Relaxed structures from a DFT study of interstitial H near the interface of SiO2 on Si(001) under 1.5% biaxial tension

They can include metastable forms and reference structures, such as a clean host or a free molecule. Learned potentials proposed many of the starting structures, and made any amorphous part.

A periodic cell (H7O69Si133, charge -1), relaxed in r2SCAN:
209
Lattice="11.0519 0 0 0 11.0519 0 0.5807 0.1501 29.684" pbc="T T T"
O 2.855 8.316 0.158
O 8.45 2.74 0.255
Si 4.458 4.176 0.642
Si 1.697 7.212 0.609
Si 3.979 9.449 0.632
Si 1.315 1.281 0.706
Si 9.299 9.246 0.719
Si 7.356 1.6 0.764
Si 9.568 3.816 0.846
Si 7.586 7.503 0.757
Si 2.874 5.505 1.847
Si 8.448 5.601 1.949
Si 5.672 8.335 1.917
Si 2.866 0.021 1.968
Si 5.76 2.816 2.039
Si 0.097 8.33 1.95
Si 8.426 11.012 2.061
Si 0.054 2.643 2.151
Si 4.3 6.875 3.244
Si 4.295 1.403 3.302
Si 1.514 4.142 3.291
Si 9.864 6.889 3.345
Si 1.474 9.704 3.331
Si 7.084 4.23 3.373
Si 6.955 9.714 3.373
Si 9.779 1.283 3.484
Si 2.902 8.28 4.606
Si 8.411 8.291 4.65
Si 5.626 0.042 4.722
Si 2.905 2.779 4.654
Si 8.424 2.78 4.715
Si 0.17 5.514 4.693
Si 5.648 5.553 4.691
Si 0.145 11.012 4.779
Si 1.529 1.396 6.04
Si 9.831 4.139 6.045
Si 4.277 4.158 6.029
Si 1.546 6.915 6.014
Si 7.042 6.928 6.033
Si 4.248 9.668 6.014
Si 7.027 1.416 6.058
Si 9.781 9.638 6.061
Si 0.148 2.761 7.401
Si 5.655 2.792 7.394
Si 2.907 5.542 7.384
Si 8.43 5.526 7.367
Si 5.65 8.312 7.375
Si 11.191 8.269 7.377
Si 2.89 11.055 7.38
Si 8.418 11.063 7.389
Si 4.271 1.4 8.715
Si 1.533 4.146 8.732
Si 7.055 4.16 8.741
Si 4.286 6.926 8.744
Si 9.817 6.888 8.721
Si 1.504 9.672 8.726
Si 7.021 9.697 8.733
Si 9.806 1.382 8.753
Si 8.413 8.277 10.033
Si 2.924 2.781 10.084
Si 8.422 2.77 10.106
Si 5.676 5.54 10.086
Si 11.194 5.506 10.071
Si 2.894 8.315 10.089
Si 11.196 11.049 10.092
Si 5.64 11.099 10.07
Si 1.555 1.389 11.423
Si 1.534 6.873 11.409
Si 7.054 6.922 11.431
Si 9.775 9.643 11.383
Si 4.268 9.738 11.429
Si 6.984 1.424 11.454
Si 9.829 4.142 11.451
Si 4.317 4.156 11.452
Si 11.138 8.215 12.696
Si 5.66 8.347 12.724
Si 8.351 11.013 12.694
Si 2.933 0.072 12.839
Si 11.253 2.764 12.767
Si 2.958 5.544 12.788
Si 8.412 5.509 12.788
Si 5.652 2.817 12.897
Si 9.752 1.345 13.937
Si 1.48 9.603 13.948
Si 1.623 4.129 14.138
Si 9.786 6.873 14.131
Si 4.335 7.004 14.106
Si 6.998 9.686 14.137
Si 4.274 1.473 14.325
Si 7.053 4.229 14.259
Si 11.072 10.903 15.192
Si 8.501 2.703 15.407
Si 11.226 5.483 15.392
Si 2.835 8.333 15.363
Si 8.395 8.274 15.444
Si 5.766 5.805 15.57
Si 5.706 11.101 15.583
Si 3.148 3.104 15.742
O 1.073 0.872 15.929
Si 10.288 3.69 16.589
Si 1.757 6.676 16.658
Si 4.113 9.748 16.717
Si 9.605 9.812 16.662
Si 7.498 1.105 16.846
Si 0.823 2.018 17.045
Si 4.388 4.652 17.01
O 2.948 5.679 16.991
Si 7.049 7.186 17.046
O 2.332 2.605 17.135
O 5.744 3.477 17.235
O 8.559 10.956 17.184
H 3.245 10.655 17.526
H 9.935 4.062 17.974
O 1.069 7.261 18.026
O 10.181 9.068 18.008
Si 5.538 8.624 18.156
O 7.323 1.822 18.316
O 11.334 1.221 18.353
Si 6.645 3.291 18.539
H 4.421 4.897 18.481
Si 10.773 7.749 18.748
O 7.767 4.476 18.752
O 9.696 6.526 18.774
Si 8.124 6.062 18.912
O 6.168 9.909 19.005
O 4.919 7.628 19.321
Si 11.093 1.218 19.94
O 5.801 3.231 19.919
O 11.19 8.231 20.244
O 9.507 1.153 20.313
O 4.856 0.792 20.426
O 0.702 2.578 20.495
O 7.808 6.41 20.491
Si 5.803 10.535 20.457
O 0.698 10.899 20.542
O 3.308 2.88 20.741
Si 4.823 2.36 20.848
Si 4.683 7.803 20.912
O 1.729 4.985 21.087
O 7.186 10.994 21.148
O 3.155 7.354 21.231
Si 11.092 9.552 21.17
Si 1.864 3.356 21.298
O 5.012 9.361 21.281
Si 8.745 0.211 21.395
O 9.515 9.838 21.441
O 5.642 6.855 21.808
Si 7.12 6.215 21.941
Si 2.424 6.132 22.002
O 5.378 2.557 22.367
O 7.063 4.648 22.393
O 0.785 9.255 22.573
O 8.89 0.942 22.824
O 1.62 2.924 22.836
O 3.564 5.32 22.822
O 1.388 6.745 23.083
O 7.881 7.031 23.127
Si 6.298 3.52 23.281
H 2.067 3.395 23.545
Si 0.706 8.084 23.68
O 10.23 7.748 24.022
O 7.3 2.569 24.136
Si 8.212 1.23 24.246
O 5.373 4.307 24.361
Si 4.014 5.17 24.351
Si 8.758 7.305 24.455
O 7.334 10.967 24.684
O 2.789 4.334 25.031
O 4.221 6.625 25.019
O 1.428 8.574 25.033
O 9.444 1.519 25.264
O 8.861 5.909 25.297
O 8.149 8.514 25.376
O 5.618 8.896 25.439
H 2.899 10.597 25.461
Si 7.041 9.679 25.642
O 0.809 2.747 25.863
Si 4.707 7.72 26.113
Si 2.241 9.461 26.115
Si 10.368 2.275 26.348
Si 2.091 3.634 26.311
O 9.585 3.662 26.725
Si 9.15 5.236 26.742
O 3.395 8.462 26.732
O 3.222 2.699 26.994
O 5.452 4.173 27.115
O 7.023 10.322 27.142
O 5.568 6.868 27.212
O 1.216 10.06 27.234
O 1.665 4.824 27.308
O 5.445 1.456 27.45
O 10.367 6.084 27.436
O 10.623 1.163 27.52
O 7.77 5.364 27.577
Si 4.671 2.861 27.693
Si 6.175 5.473 27.795
Si 6.245 0.237 28.187
Si 11.283 10.895 28.225
Si 0.619 5.582 28.274
O 10.157 9.881 28.828
O 1.439 6.787 28.983
H 7.874 7.411 29.007
O 5.192 10.355 28.998
O 7.326 0.955 29.151
O 4.487 3.179 29.274
O 11.115 4.495 29.324
H 2.442 2.351 29.388
O 5.882 5.404 29.395
O 1.036 0.314 29.543

A periodic cell (H7O69Si133, charge -1), relaxed in r2SCAN:
209
Lattice="11.0519 0 0 0 11.0519 0 0.5807 0.1501 29.684" pbc="T T T"
O 8.451 2.758 0.248
O 2.859 8.332 0.153
Si 4.474 4.189 0.635
Si 1.7 7.23 0.603
Si 3.982 9.462 0.634
Si 1.328 1.286 0.693
Si 9.309 9.26 0.723
Si 7.365 1.613 0.76
Si 9.568 3.832 0.842
Si 7.597 7.518 0.756
Si 2.885 5.521 1.831
Si 8.457 5.617 1.95
Si 5.681 8.35 1.91
Si 2.876 0.037 1.968
Si 5.775 2.833 2.036
Si 0.109 8.348 1.951
Si 0.063 2.655 2.134
Si 8.44 11.03 2.059
Si 4.31 6.89 3.234
Si 4.309 1.421 3.292
Si 1.525 4.158 3.27
Si 9.877 6.906 3.339
Si 1.486 9.723 3.331
Si 7.097 4.246 3.371
Si 6.966 9.731 3.362
Si 9.796 1.302 3.479
Si 2.919 2.803 4.634
Si 2.918 8.297 4.599
Si 8.424 8.312 4.637
Si 5.641 0.061 4.71
Si 8.441 2.8 4.71
Si 0.188 5.53 4.68
Si 5.66 5.573 4.683
Si 0.162 11.036 4.777
Si 1.554 1.425 6.026
Si 7.041 1.433 6.046
Si 4.288 4.176 6.014
Si 9.852 4.161 6.036
Si 1.562 6.93 6.004
Si 7.057 6.951 6.019
Si 4.267 9.689 6.004
Si 9.793 9.66 6.049
Si 0.175 2.787 7.388
Si 5.669 2.812 7.376
Si 2.926 5.559 7.375
Si 8.451 5.553 7.351
Si 0.154 8.291 7.356
Si 5.673 8.336 7.363
Si 2.917 11.086 7.364
Si 8.432 11.083 7.378
Si 4.304 1.418 8.712
Si 9.83 1.406 8.726
Si 1.554 4.17 8.731
Si 7.072 4.183 8.71
Si 4.307 6.949 8.724
Si 9.835 6.918 8.709
Si 1.519 9.706 8.689
Si 7.043 9.715 8.731
Si 8.443 8.306 10.038
Si 2.909 8.356 10.041
Si 5.679 0.07 10.078
Si 2.948 2.793 10.076
Si 8.448 2.8 10.064
Si 11.214 5.546 10.06
Si 5.707 5.565 10.059
Si 11.21 11.067 10.065
Si 1.562 1.394 11.399
Si 7.065 1.444 11.441
Si 4.354 4.18 11.419
Si 9.833 4.176 11.415
Si 1.549 6.947 11.374
Si 7.082 6.938 11.421
Si 9.809 9.675 11.392
Si 4.272 9.755 11.403
Si 11.247 2.791 12.706
Si 2.975 5.6 12.7
Si 11.168 8.262 12.722
Si 5.678 8.372 12.688
Si 8.438 11.062 12.732
Si 5.708 2.831 12.84
Si 8.456 5.547 12.796
Si 2.92 11.111 12.822
Si 9.865 1.38 14.018
Si 1.618 4.195 13.978
Si 1.483 9.625 14.041
Si 4.35 7.013 14.058
Si 7.009 9.716 14.088
Si 4.278 1.512 14.193
Si 7.118 4.212 14.233
Si 9.824 6.914 14.167
Si 11.283 5.471 15.382
Si 2.883 8.307 15.402
Si 8.367 8.318 15.449
Si 11.142 10.95 15.384
Si 5.676 0.078 15.482
Si 8.606 2.751 15.454
Si 2.895 2.947 15.472
Si 5.777 5.777 15.497
O 1.201 0.673 16.297
Si 4.133 4.579 16.587
Si 10.447 3.679 16.652
Si 1.794 6.635 16.705
Si 4.139 9.789 16.712
Si 9.504 9.893 16.722
Si 7.403 1.174 16.753
Si 6.989 7.203 17.023
Si 1.062 2.022 17.241
O 2.993 5.623 17.214
O 8.413 11.018 17.246
H 3.267 10.69 17.512
O 4.962 3.88 17.838
H 10.003 4.143 17.987
O 1 7.243 18.005
O 10.078 9.062 18.022
O 6.834 1.997 18.055
H 3.068 2.566 18.119
Si 5.513 8.647 18.174
O 10.968 1.367 18.324
O 2.227 2.199 18.398
Si 6.295 3.412 18.634
O 7.509 4.508 18.645
O 9.61 6.497 18.725
Si 10.687 7.727 18.724
Si 8.027 6.06 18.873
O 6.122 9.898 19.083
O 4.883 7.599 19.294
Si 10.912 1.219 19.911
O 5.766 3.167 20.134
O 11.085 8.186 20.229
O 9.333 1.113 20.348
O 0.546 10.864 20.425
O 7.768 6.334 20.476
O 4.785 0.739 20.557
O 0.556 2.494 20.625
Si 5.725 10.476 20.55
Si 4.621 7.727 20.891
Si 4.748 2.291 21.033
O 3.235 2.809 20.958
O 1.648 4.904 21.12
Si 11.011 9.531 21.131
O 3.098 7.247 21.169
O 4.912 9.278 21.31
O 7.094 10.902 21.285
Si 1.738 3.273 21.387
Si 8.657 0.164 21.468
O 9.448 9.801 21.497
O 5.596 6.78 21.771
Si 7.081 6.16 21.934
Si 2.361 6.064 21.998
O 7.033 4.601 22.41
O 5.343 2.48 22.535
O 0.773 9.245 22.503
O 3.517 5.288 22.832
O 8.841 0.93 22.874
O 1.456 2.932 22.945
O 1.348 6.736 23.067
O 7.836 7.003 23.106
Si 6.285 3.507 23.358
H 1.978 3.38 23.617
Si 0.674 8.094 23.631
O 10.189 7.779 23.961
O 7.309 2.595 24.229
Si 8.197 1.236 24.304
O 5.367 4.353 24.396
Si 3.987 5.18 24.358
Si 8.733 7.305 24.419
O 7.304 10.982 24.733
O 4.183 6.65 24.996
O 1.389 8.596 24.987
O 2.782 4.337 25.059
O 9.448 1.506 25.303
O 8.877 5.916 25.268
O 8.113 8.502 25.35
H 2.876 10.601 25.429
O 5.587 8.91 25.457
Si 7.02 9.672 25.658
O 0.809 2.755 25.908
Si 4.667 7.729 26.107
Si 2.205 9.47 26.079
Si 2.096 3.637 26.342
Si 10.363 2.288 26.377
O 9.572 3.678 26.726
Si 9.152 5.256 26.721
O 3.346 8.467 26.711
O 3.233 2.699 27.01
O 5.469 4.168 27.117
O 5.523 6.866 27.202
O 1.182 10.079 27.195
O 7.029 10.294 27.169
O 1.684 4.834 27.337
O 5.464 1.456 27.444
O 10.377 6.098 27.413
O 7.766 5.412 27.545
O 10.612 1.191 27.563
Si 4.689 2.858 27.696
Si 6.171 5.486 27.78
Si 6.254 0.237 28.192
Si 11.283 10.906 28.224
Si 0.619 5.604 28.271
O 10.163 9.89 28.832
O 1.428 6.815 28.981
H 7.892 7.424 29.005
O 5.187 10.373 29.002
O 7.334 0.958 29.154
O 4.51 3.178 29.278
O 11.103 4.523 29.319
H 2.451 2.36 29.377
O 5.896 5.415 29.384
O 1.07 0.302 29.53

A periodic cell (H7O69Si133, net moment 1 μB), relaxed in r2SCAN:
209
Lattice="11.0519 0 0 0 11.0519 0 0.5807 0.1501 29.684" pbc="T T T"
O 8.454 2.75 0.246
O 2.857 8.321 0.157
Si 4.455 4.173 0.649
Si 1.697 7.22 0.601
Si 3.976 9.453 0.639
Si 1.321 1.275 0.696
Si 9.3 9.248 0.724
Si 7.364 1.608 0.755
Si 9.572 3.823 0.836
Si 7.591 7.508 0.754
Si 2.877 5.515 1.838
Si 8.46 5.609 1.942
Si 0.106 8.341 1.946
Si 5.68 8.342 1.909
Si 2.874 0.03 1.967
Si 5.774 2.823 2.035
Si 0.067 2.653 2.134
Si 8.438 11.024 2.053
Si 4.311 6.883 3.231
Si 4.311 1.412 3.288
Si 1.524 4.153 3.274
Si 9.878 6.898 3.333
Si 1.486 9.716 3.327
Si 7.099 4.24 3.363
Si 6.967 9.725 3.357
Si 9.797 1.295 3.471
Si 2.926 2.798 4.627
Si 2.922 8.293 4.593
Si 8.43 8.308 4.628
Si 5.646 0.056 4.705
Si 8.447 2.796 4.699
Si 0.19 5.527 4.676
Si 5.667 5.569 4.675
Si 0.166 11.033 4.769
Si 1.562 1.423 6.016
Si 7.05 1.429 6.035
Si 4.296 4.171 6.004
Si 9.856 4.157 6.027
Si 1.568 6.927 5.995
Si 7.065 6.947 6.009
Si 4.274 9.684 5.995
Si 9.801 9.655 6.038
Si 8.46 5.553 7.34
Si 0.164 8.289 7.346
Si 0.189 2.79 7.375
Si 5.68 2.81 7.362
Si 2.937 5.558 7.362
Si 5.684 8.334 7.352
Si 2.925 11.083 7.351
Si 8.445 11.082 7.364
Si 4.314 1.416 8.692
Si 9.85 1.405 8.705
Si 1.563 4.177 8.721
Si 7.083 4.181 8.695
Si 4.321 6.944 8.709
Si 9.845 6.917 8.698
Si 1.534 9.7 8.677
Si 7.059 9.713 8.714
Si 8.475 2.805 10.034
Si 5.72 5.565 10.046
Si 8.457 8.306 10.024
Si 2.927 8.35 10.026
Si 11.224 11.063 10.047
Si 5.693 0.07 10.052
Si 2.96 2.795 10.052
Si 11.231 5.56 10.055
Si 1.581 1.392 11.371
Si 7.095 1.444 11.393
Si 4.357 4.181 11.397
Si 9.846 4.184 11.397
Si 7.098 6.939 11.407
Si 1.561 6.967 11.378
Si 4.303 9.742 11.378
Si 9.826 9.674 11.377
Si 11.248 2.772 12.67
Si 2.989 5.602 12.694
Si 11.192 8.294 12.735
Si 5.697 8.362 12.682
Si 8.435 11.051 12.696
Si 5.754 2.845 12.779
Si 8.479 5.561 12.783
Si 2.942 11.095 12.777
Si 1.594 4.188 13.945
Si 9.849 1.374 13.968
Si 4.392 1.434 14.09
Si 4.363 7.011 14.056
Si 1.52 9.662 14.062
Si 7.045 9.697 14.082
Si 7.113 4.235 14.2
Si 9.851 6.927 14.162
Si 3.204 3.086 15.192
Si 8.568 2.747 15.383
Si 11.306 5.479 15.381
Si 2.901 8.306 15.402
Si 11.188 11.05 15.36
Si 5.806 5.803 15.503
Si 8.429 8.346 15.463
Si 5.719 11.098 15.483
O 1.163 1.024 16.173
Si 10.306 3.76 16.622
Si 7.43 1.179 16.735
Si 4.191 4.611 16.651
Si 1.815 6.638 16.715
Si 4.151 9.794 16.709
Si 9.583 9.938 16.731
Si 7.021 7.238 17.032
O 3.012 5.622 17.218
O 8.479 11.061 17.24
Si 0.77 2.116 17.321
H 3.25 10.72 17.456
O 5.015 3.918 17.878
H 9.845 4.228 17.944
O 6.887 2.025 18.031
O 2.119 2.769 17.951
O 1.02 7.241 18.013
O 10.141 9.102 18.037
Si 5.518 8.659 18.188
O 11.019 1.227 18.429
Si 6.353 3.426 18.642
O 7.549 4.536 18.666
O 9.623 6.539 18.743
Si 10.719 7.749 18.74
H 2.502 2.527 18.804
Si 8.042 6.095 18.901
O 6.143 9.898 19.102
O 4.865 7.612 19.291
Si 10.915 1.175 20.031
O 5.844 3.135 20.139
O 11.13 8.189 20.246
O 9.34 1.105 20.427
O 4.786 0.736 20.543
O 7.777 6.356 20.5
O 0.613 2.492 20.592
Si 5.725 10.47 20.566
O 0.567 10.855 20.558
O 3.233 2.804 20.706
Si 4.605 7.729 20.893
Si 4.755 2.297 20.98
O 1.656 4.888 21.164
O 3.085 7.242 21.179
Si 11.01 9.491 21.199
O 4.893 9.281 21.311
O 7.082 10.902 21.321
Si 1.802 3.266 21.37
Si 8.65 0.12 21.522
O 9.43 9.752 21.49
O 5.586 6.784 21.761
Si 7.065 6.16 21.948
Si 2.373 6.062 22.033
O 6.995 4.593 22.396
O 5.215 2.542 22.513
O 0.747 9.204 22.575
O 3.541 5.282 22.841
O 8.874 0.849 22.933
O 1.669 2.794 22.9
O 1.356 6.708 23.108
O 7.804 6.986 23.135
Si 6.237 3.502 23.341
H 2.089 3.295 23.609
Si 0.654 8.044 23.697
O 10.168 7.712 23.984
O 7.259 2.542 24.15
Si 8.165 1.205 24.326
O 5.365 4.343 24.418
Si 3.978 5.161 24.382
Si 8.703 7.276 24.453
O 7.261 10.961 24.743
O 2.761 4.294 25.033
O 4.15 6.625 25.032
O 1.351 8.54 25.057
O 9.386 1.516 25.343
O 8.831 5.889 25.299
O 8.101 8.493 25.366
H 2.848 10.555 25.411
O 5.57 8.882 25.465
Si 6.995 9.651 25.677
O 0.778 2.74 25.896
Si 4.651 7.71 26.134
Si 2.19 9.446 26.11
Si 2.068 3.621 26.335
Si 10.337 2.281 26.401
O 3.339 8.455 26.743
O 9.562 3.673 26.761
Si 9.129 5.245 26.758
O 3.206 2.695 27.017
O 5.443 4.162 27.131
O 5.517 6.854 27.221
O 1.186 10.082 27.223
O 7.008 10.282 27.179
O 1.656 4.84 27.3
O 5.441 1.45 27.449
O 10.353 6.1 27.432
O 10.604 1.18 27.576
O 7.748 5.389 27.585
Si 4.662 2.85 27.708
Si 6.152 5.472 27.804
Si 6.238 0.235 28.198
Si 11.27 10.896 28.243
Si 0.61 5.6 28.267
O 10.148 9.873 28.831
O 1.431 6.803 28.977
H 7.883 7.419 29.003
O 5.174 10.371 29.01
O 7.325 0.959 29.149
O 4.485 3.166 29.29
O 11.113 4.507 29.313
H 2.432 2.328 29.356
O 5.872 5.406 29.404
O 1.037 0.288 29.563

A periodic cell (H7O69Si133, charge +1), relaxed in r2SCAN:
209
Lattice="11.0519 0 0 0 11.0519 0 0.5807 0.1501 29.684" pbc="T T T"
O 2.846 8.311 0.168
O 8.441 2.737 0.262
Si 1.685 7.21 0.611
Si 3.97 9.443 0.635
Si 1.304 1.272 0.709
Si 4.443 4.173 0.654
Si 9.283 9.239 0.725
Si 7.347 1.598 0.765
Si 9.561 3.812 0.846
Si 7.575 7.495 0.759
Si 2.861 5.504 1.852
Si 8.441 5.596 1.95
Si 5.663 8.328 1.917
Si 2.859 0.017 1.969
Si 5.752 2.812 2.043
Si 0.086 8.328 1.952
Si 8.416 11.008 2.062
Si 0.049 2.642 2.153
Si 4.291 6.87 3.242
Si 4.287 1.399 3.299
Si 1.505 4.139 3.291
Si 9.857 6.884 3.344
Si 1.467 9.7 3.33
Si 7.078 4.226 3.372
Si 6.946 9.708 3.369
Si 9.773 1.278 3.48
Si 2.898 2.775 4.648
Si 2.895 8.274 4.601
Si 8.403 8.288 4.643
Si 5.618 0.036 4.716
Si 8.418 2.775 4.709
Si 0.163 5.509 4.691
Si 5.641 5.55 4.685
Si 0.137 11.008 4.775
Si 1.523 1.392 6.033
Si 7.021 1.409 6.047
Si 9.825 4.134 6.039
Si 4.271 4.153 6.018
Si 1.542 6.908 6.008
Si 7.035 6.925 6.024
Si 4.242 9.662 6.006
Si 9.773 9.634 6.053
Si 0.144 2.758 7.393
Si 5.649 2.786 7.378
Si 2.905 5.534 7.377
Si 8.425 5.523 7.355
Si 5.646 8.308 7.365
Si 11.185 8.263 7.362
Si 2.883 11.047 7.367
Si 8.41 11.059 7.379
Si 4.267 1.392 8.694
Si 9.8 1.378 8.739
Si 1.529 4.141 8.725
Si 7.048 4.155 8.719
Si 4.285 6.919 8.733
Si 9.813 6.885 8.707
Si 1.497 9.662 8.709
Si 7.018 9.69 8.724
Si 8.417 8.274 10.022
Si 2.92 2.763 10.066
Si 8.418 2.775 10.081
Si 5.683 5.537 10.07
Si 11.193 5.51 10.059
Si 2.886 8.304 10.07
Si 11.185 11.034 10.072
Si 5.63 11.093 10.052
Si 1.547 1.365 11.397
Si 6.99 1.417 11.418
Si 4.311 4.149 11.419
Si 9.821 4.152 11.427
Si 1.521 6.882 11.407
Si 7.066 6.914 11.418
Si 9.776 9.636 11.379
Si 4.258 9.725 11.403
Si 11.22 2.735 12.712
Si 11.139 8.224 12.719
Si 5.662 8.341 12.685
Si 8.343 11.008 12.669
Si 5.668 2.826 12.847
Si 2.956 5.533 12.759
Si 8.452 5.539 12.795
Si 2.894 11.074 12.818
Si 9.752 1.327 13.913
Si 1.47 9.579 14.023
Si 1.552 4.123 14.068
Si 4.338 6.995 14.063
Si 6.997 9.669 14.095
Si 4.308 1.403 14.214
Si 7.089 4.22 14.211
Si 9.813 6.9 14.19
Si 11.067 10.944 15.233
Si 8.524 2.705 15.377
Si 11.272 5.477 15.448
Si 2.868 8.282 15.4
Si 3.152 3.058 15.48
Si 5.862 5.863 15.493
Si 8.399 8.341 15.474
Si 5.693 11.058 15.528
O 1.059 0.997 15.919
Si 10.238 3.739 16.647
Si 4.287 4.731 16.676
Si 4.096 9.763 16.724
Si 9.553 9.92 16.736
Si 7.406 1.159 16.759
Si 1.812 6.643 16.754
Si 0.715 2.036 17.097
Si 7.022 7.27 17.068
O 2.365 2.574 17.155
O 3.022 5.628 17.265
O 8.496 11.08 17.271
H 3.185 10.698 17.449
O 5.014 3.967 17.932
O 6.867 2.048 18.024
H 2.776 2.943 17.954
H 9.847 4.084 18.029
O 10.154 9.109 18.033
O 1.042 7.259 18.054
Si 5.492 8.675 18.204
O 11.351 1.198 18.397
O 7.582 4.562 18.627
Si 6.386 3.457 18.661
O 9.647 6.553 18.75
Si 10.735 7.775 18.77
Si 8.064 6.117 18.922
O 6.112 9.957 19.044
O 4.898 7.635 19.336
Si 11.096 1.209 20.005
O 5.936 3.167 20.167
O 9.504 1.167 20.336
O 11.147 8.241 20.261
O 4.82 0.787 20.545
O 0.748 2.575 20.488
O 7.799 6.347 20.515
Si 5.782 10.537 20.531
O 0.695 10.889 20.581
O 3.338 2.919 20.684
Si 4.67 7.786 20.946
Si 4.82 2.346 20.999
O 1.729 4.974 21.124
O 3.141 7.337 21.244
Si 11.078 9.546 21.224
O 7.185 11.009 21.157
Si 1.898 3.353 21.328
O 5.015 9.336 21.325
Si 8.737 0.234 21.445
O 9.508 9.863 21.488
O 5.634 6.817 21.798
Si 7.106 6.176 21.984
Si 2.421 6.125 22.051
O 7.032 4.615 22.438
O 5.267 2.562 22.534
O 0.788 9.233 22.601
O 8.862 0.996 22.848
O 1.708 2.851 22.84
O 3.569 5.315 22.852
O 1.378 6.735 23.116
O 7.867 7.016 23.139
Si 6.267 3.528 23.386
H 2.1 3.327 23.582
Si 0.691 8.07 23.726
O 10.208 7.739 24.02
O 7.271 2.565 24.209
Si 8.194 1.23 24.295
O 5.377 4.37 24.441
Si 3.987 5.184 24.402
Si 8.742 7.292 24.479
O 7.326 10.949 24.68
O 2.767 4.308 25.032
O 4.151 6.648 25.05
O 1.403 8.561 25.075
O 9.432 1.502 25.298
O 8.848 5.895 25.307
O 8.13 8.503 25.386
O 5.6 8.889 25.447
H 2.864 10.598 25.457
Si 7.023 9.67 25.654
O 0.788 2.741 25.878
Si 4.679 7.731 26.142
Si 2.221 9.471 26.142
Si 2.07 3.625 26.33
Si 10.351 2.273 26.383
O 9.563 3.658 26.745
Si 9.13 5.231 26.762
O 3.382 8.49 26.767
O 3.201 2.696 27.014
O 5.428 4.17 27.14
O 7.011 10.326 27.145
O 5.543 6.865 27.224
O 1.648 4.833 27.305
O 1.198 10.075 27.254
O 10.346 6.084 27.45
O 5.427 1.454 27.463
O 10.607 1.173 27.56
O 7.747 5.367 27.587
Si 4.651 2.855 27.715
Si 6.153 5.472 27.811
Si 6.231 0.236 28.194
Si 0.605 5.585 28.279
Si 11.262 10.895 28.251
O 10.134 9.873 28.836
O 1.426 6.788 28.989
H 7.863 7.404 29.01
O 5.185 10.347 29.004
O 7.315 0.951 29.157
O 4.466 3.171 29.297
O 11.11 4.492 29.329
H 2.419 2.329 29.374
O 5.866 5.405 29.412
O 1.006 0.295 29.582
